Relaxed point defects in KZr2N3 (I4/mmm)

Each is one defect in a periodic cell, named by the atoms that it adds and removes. Nearby atoms may have rearranged, and its site needn't be the most stable one. Unless it was free, the lattice is the bulk crystal's, which may come from another functional.

One N vacancy (K12N35Zr24), relaxed in PBEsol:
71
Lattice="0 0 11.0358 -2.0524 -10.2621 -5.5179 4.1049 -28.734 -11.0358" pbc="T T T"
Zr 2.054 -34.891 -14.544
N 2.053 -36.965 -13.818
K 2.051 -34.891 -11.036
K 1.986 -30.853 -11.036
K 1.987 -26.616 -11.036
Zr 0 -20.523 -9.026
N 2.053 -36.965 -8.254
N 2.054 -32.837 -8.272
N 2.074 -28.735 -8.3
N 2.055 -24.634 -8.277
N -0.005 -22.574 -8.277
N -0.001 -18.473 -8.272
Zr 2.054 -34.891 -7.527
Zr 2.048 -30.791 -7.53
Zr 2.05 -26.68 -7.531
Zr 2.048 -22.581 -7.532
N 2.055 -34.886 -5.518
N 2.054 -30.785 -5.518
N 2.055 -26.684 -5.518
N 2.051 -22.578 -5.518
K 0.001 -20.526 -5.518
N 2.047 -18.474 -5.518
K -0.005 -16.424 -5.518
N 2.052 -14.367 -5.518
K 0.065 -12.38 -5.518
Zr 2.048 -30.791 -3.506
Zr 2.05 -26.68 -3.505
Zr 2.048 -22.581 -3.503
Zr 2.053 -18.473 -3.508
Zr 2.052 -14.367 -3.502
N 2.054 -32.837 -2.763
N 2.055 -24.634 -2.759
N -0.005 -22.574 -2.759
N 2.054 -20.523 -2.754
N -0.001 -18.473 -2.763
N 2.057 -16.422 -2.759
N -0.003 -14.362 -2.759
N -0.022 -10.261 -2.782
N -0.001 -6.159 -2.754
N 2.074 -28.735 -2.736
Zr 0 -20.523 -2.01
Zr 0.004 -16.415 -2.015
Zr 0.002 -12.317 -2.013
Zr 0.004 -8.206 -2.012
K 2.057 -22.572 0
N 0.005 -20.522 0
K 2.052 -18.47 0
N 0.001 -16.418 0
K 2.052 -14.367 0
N -0.003 -12.312 0
N -0.002 -8.211 0
N -0.002 -4.11 0
Zr 0.004 -16.415 2.015
Zr 0.002 -12.317 2.013
Zr 0.004 -8.206 2.012
Zr -0.001 -4.105 2.01
Zr 0 0 2.071
N -0.001 -2.031 2.736
N 2.054 -20.523 2.754
N 2.057 -16.422 2.759
N -0.003 -14.362 2.759
N -0.022 -10.261 2.782
N -0.001 -6.159 2.754
Zr 2.053 -18.473 3.508
Zr 2.052 -14.367 3.502
K 0.066 -8.143 5.518
K 0.002 -4.105 5.518
K 0 0 5.518
N -0.001 -2.031 8.3
Zr -0.001 -4.105 9.026
Zr 0 0 8.965
